Relaxed surfaces of Rh3SnIn (R-3m)

Miller indices refer to the conventional cell with roughly a = 5.5 Å, c = 20.1 Å. A slab's termination, or an adsorbate's site, needn't be the most stable one. Unless it was free, the lattice is the bulk crystal's, which may come from another functional.

A (0001) slab (4 In, 12 Rh and 4 Sn atoms), relaxed in r2SCAN with the first 6 atoms held:
20
Lattice="5.5562 0 0 -2.7781 4.8118 0 0 0 25.4791" pbc="T T F"
Rh 2.778 0.007 11.632
Rh 1.395 2.402 11.632
Rh 4.161 2.402 11.632
Sn 0 0 11.67
In 0 3.208 13.809
In 2.778 1.604 13.86
In 0 0 7.23
In 0 3.208 7.188
Rh 0 1.621 9.388
Sn 2.778 1.604 9.374
Rh -1.374 4.001 9.388
Rh 1.374 4.001 9.388
Sn 0 0 15.959
Rh -1.365 2.42 16.058
Rh 1.365 2.42 16.058
Rh 0 4.784 16.058
Rh 1.38 0.796 18.189
Rh 4.177 0.796 18.189
Rh 2.778 3.219 18.189
Sn 0 3.208 18.431

A (0001) slab (8 In, 24 Rh and 8 Sn atoms), relaxed in r2SCAN:
40
Lattice="5.5562 0 0 0 9.6236 0 0 0 27.669" pbc="T T F"
In 2.778 7.883 7.198
In 0 9.615 7.252
Rh 0 1.645 9.341
Sn 2.778 1.618 9.298
Sn 0 6.382 9.315
Rh 2.778 6.341 9.43
Rh 1.417 8.781 9.359
Rh 4.139 8.781 9.359
Rh 1.385 4.007 9.523
Rh 4.172 4.007 9.523
Sn 0 0.005 11.577
Rh 2.778 0.024 11.607
Rh 1.398 2.388 11.626
Rh 4.159 2.388 11.626
Rh 0 4.828 11.645
Rh 1.375 7.225 11.629
Rh 4.181 7.225 11.629
Sn 2.778 4.817 11.758
In 0 3.182 13.809
In 2.778 8.041 13.798
In 2.778 1.582 13.871
In 0 6.442 13.86
Sn 2.778 4.807 15.911
Rh 1.375 2.399 16.04
Rh 4.181 2.399 16.04
Rh 0 4.796 16.024
Rh 1.398 7.236 16.043
Rh 4.159 7.236 16.043
Sn 0 9.618 16.092
Rh 2.778 9.6 16.062
Rh 1.385 5.616 18.147
Rh 4.172 5.616 18.147
Rh 2.778 3.283 18.239
Rh 1.417 0.842 18.31
Rh 4.139 0.842 18.31
Rh 0 7.979 18.329
Sn 0 3.241 18.354
Sn 2.778 8.006 18.371
In 0 0.009 20.417
In 2.778 1.741 20.471

A (01-12) slab (6 In, 18 Rh and 6 Sn atoms), relaxed in r2SCAN:
30
Lattice="5.5562 0 0 0 7.3737 0 0 0 25.4543" pbc="T T F"
Sn 0 1.919 7.19
Rh 2.778 1.992 7.233
Rh 1.409 4.252 7.602
Rh 4.147 4.252 7.602
In 2.778 6.593 7.601
In 0 6.019 9.085
Rh 1.407 0.916 9.325
Rh 4.149 0.916 9.325
Rh 0 3.315 9.641
Sn 2.778 3.278 9.696
Rh 0 7.242 11.481
Sn 2.778 7.241 11.505
Rh 1.378 2.24 11.774
Rh 4.178 2.24 11.774
In 0 4.572 12.022
In 2.778 3.895 13.433
Rh 1.4 6.227 13.681
Rh 4.156 6.227 13.681
Sn 0 1.226 13.949
Rh 2.778 1.226 13.974
Sn 0 5.19 15.759
Rh 2.778 5.152 15.813
Rh 1.371 0.178 16.129
Rh 4.185 0.178 16.129
In 2.778 2.449 16.369
In 0 1.875 17.854
Rh 1.369 4.215 17.852
Rh 4.187 4.215 17.852
Rh 0 6.476 18.221
Sn 2.778 6.549 18.264

A (10-11) slab (6 In, 18 Rh and 6 Sn atoms), relaxed in r2SCAN:
30
Lattice="5.5562 0 0 -2.7781 6.8304 0 0 0 27.3551" pbc="T T F"
Rh 2.778 3.374 7.346
Sn 0 3.526 7.277
In 2.778 6.041 8.101
Rh 1.329 1.551 8.587
Rh 4.227 1.551 8.587
Rh -1.407 4.146 9.532
Rh 1.407 4.146 9.532
In 0 6.426 9.709
Rh 2.778 2.075 10.817
Sn 0 2.147 10.887
Rh 0 4.704 11.847
Sn 2.778 4.718 11.85
In 2.778 0.349 12.906
Rh 1.405 2.704 13.15
Rh 4.152 2.704 13.15
Rh -1.405 5.256 14.205
Rh 1.405 5.256 14.205
In 0 0.781 14.449
Sn 2.778 3.242 15.505
Rh 0 3.257 15.508
Sn 0 5.813 16.469
Rh 2.778 5.885 16.538
In 0 1.535 17.646
Rh -1.407 3.815 17.823
Rh 1.407 3.815 17.823
Rh -1.329 6.409 18.768
Rh 1.329 6.409 18.768
In 2.778 1.919 19.254
Rh 2.778 4.587 20.009
Sn 0 4.434 20.078

A (02-21) slab (10 In, 30 Rh and 10 Sn atoms), relaxed in r2SCAN:
50
Lattice="5.5562 0 0 -2.7781 13.3753 0 0 0 25.4926" pbc="T T F"
In 0 13.124 7.288
Rh 0 4.001 7.76
Sn 2.778 4.178 7.806
Rh -1.37 10.871 7.871
Rh 1.37 10.871 7.871
Sn 2.778 8.522 8.247
Rh 0 8.621 8.223
Rh 1.448 1.875 8.354
Rh 4.108 1.875 8.354
In 2.778 13.025 8.658
In 0 6.179 9.373
Rh 1.369 3.953 10.131
Rh 4.187 3.953 10.131
Rh 2.778 10.623 10.106
Sn 0 10.618 10.154
Rh 0 1.555 10.61
Rh -1.369 8.267 10.594
Rh 1.369 8.267 10.594
Sn 2.778 1.61 10.703
In 2.778 6.029 11.129
In 2.778 12.59 11.956
Sn 0 3.666 12.503
Rh 2.778 3.671 12.506
Rh -1.383 10.324 12.473
Rh 1.383 10.324 12.473
Rh 1.383 1.321 13.019
Rh 4.173 1.321 13.019
Sn 0 7.978 12.99
Rh 2.778 7.973 12.986
In 0 12.43 13.536
In 2.778 5.615 14.364
Sn 2.778 10.034 14.79
Rh 1.369 3.377 14.898
Rh 4.187 3.377 14.898
Rh 0 10.089 14.883
Sn 0 1.026 15.339
Rh 2.778 1.021 15.386
Rh -1.369 7.691 15.362
Rh 1.369 7.691 15.362
In 0 5.466 16.12
In 0 11.995 16.835
Rh -1.448 9.769 17.139
Rh 1.448 9.769 17.139
Sn 2.778 3.123 17.245
Rh 0 3.024 17.269
Rh 1.37 0.774 17.621
Rh 4.186 0.774 17.621
Sn 2.778 7.466 17.686
Rh 0 7.643 17.733
In 2.778 11.895 18.204
